Relaxed point defects in AgAl31O48 (R3)

Each is one defect in a periodic cell, named by the atoms that it adds and removes. Nearby atoms may have rearranged, and its site needn't be the most stable one. Unless it was free, the lattice is the bulk crystal's, which may come from another functional.

One O vacancy (AgAl31O47), relaxed in r2SCAN:
79
Lattice="4.7827 8.2838 0 4.7827 -8.2838 0 0 5.5225 -8.6986" pbc="T T T"
Al 2.374 4.154 -8.459
Al 4.797 8.298 -8.454
Al 4.787 -0.009 -8.39
Al 7.193 4.184 -8.438
O 3.106 -0.071 -7.653
O 8.08 2.749 -7.66
O 3.165 5.646 -7.665
O 5.737 -1.372 -7.632
O 5.516 1.497 -7.629
O 3.322 2.77 -7.621
O 0.718 4.041 -7.611
O 5.529 4.02 -7.647
O 7.905 5.649 -7.599
O 5.709 6.925 -7.613
O 3.127 8.187 -7.641
O 5.516 9.788 -7.591
Al 2.4 1.391 -6.768
Al 7.183 1.387 -6.77
Al 4.806 5.527 -6.8
Al 4.78 -2.749 -6.611
Al 4.815 2.741 -6.295
Al 2.406 6.918 -6.307
Al 7.185 6.923 -6.273
Al 4.778 11.046 -6.29
O 1.579 5.489 -5.551
O 4.032 -1.414 -5.547
O 6.445 0.126 -5.459
O 6.454 2.665 -5.451
O 8.807 4.185 -5.49
O 4.121 4.258 -5.487
O 6.242 5.542 -5.453
O 3.852 9.662 -5.455
O 3.846 1.405 -5.434
O 1.648 2.693 -5.407
O 4.056 6.795 -5.443
O 6.427 8.427 -5.438
Al 2.511 4.182 -4.757
Al 4.771 -0.093 -4.597
Al 7.217 4.193 -4.607
Al 4.764 8.3 -4.603
Al 2.381 1.394 -4.113
Al 7.133 1.388 -4.131
Al 4.81 5.54 -4.124
Ag 5.068 -3.253 -3.546
O 3.296 0.02 -3.27
O 8.107 0.028 -3.261
O 0.713 1.303 -3.26
O 5.493 1.328 -3.278
O 7.895 2.861 -3.257
O 3.016 2.95 -3.267
O 5.625 4.126 -3.268
O 3.059 5.391 -3.286
O 5.486 7.036 -3.26
O 2.91 -2.898 -3.226
O 5.574 -1.098 -3.23
Al 2.395 -1.372 -2.436
Al 7.156 -1.338 -2.436
Al 4.776 2.755 -2.43
Al 4.64 -5.683 -2.296
Al 4.795 0.017 -1.954
Al 7.1 4.18 -1.947
Al 4.777 8.231 -1.929
Al 2.51 4.145 -1.849
O 6.393 -2.697 -1.182
O 4.05 -4.257 -1.15
O 3.849 -1.381 -1.112
O 1.649 -0.105 -1.102
O 6.444 -0.102 -1.052
O 4.035 1.52 -1.12
O 1.438 2.795 -1.15
O 6.246 2.767 -1.086
O 4.093 4.039 -1.064
O 3.825 6.881 -1.102
O 8.826 1.442 -1.045
O 6.413 5.652 -1.048
Al 4.768 -2.75 -0.26
Al 2.39 1.375 -0.256
Al 7.159 1.384 -0.214
Al 4.788 5.553 -0.206
